Relaxed structures from a DFT study of gaseous AsO2F; name: fluorodioxoarsenic

They can include metastable forms and fragments. An ion may have rearranged or come apart. Learned potentials proposed many of the starting structures.

The neutral form of AsO2F (1 As, 1 F and 2 O atoms, singlet), relaxed in ωB97X-D3(BJ):
4
pbc="F F F"
As -0.117 -0.062 0.052
O -0.963 -0.731 -1.119
O -0.203 0.117 1.631
F 1.283 0.677 -0.564

The cation of AsO2F (1 As, 1 F and 2 O atoms, charge +1, doublet), relaxed in ωB97X-D3(BJ):
4
pbc="F F F"
As -0.077 -0.07 -0.087
O -0.986 -0.908 -1.056
O 0.135 -0.201 1.612
F 0.928 1.179 -0.468

The anion of AsO2F (1 As, 1 F and 2 O atoms, charge -1, doublet), relaxed in ωB97X-D3(BJ):
4
pbc="F F F"
As 0.116 -0.395 0.082
O -1.041 -0.631 -1.074
O -0.269 0.146 1.595
F 1.194 0.881 -0.603
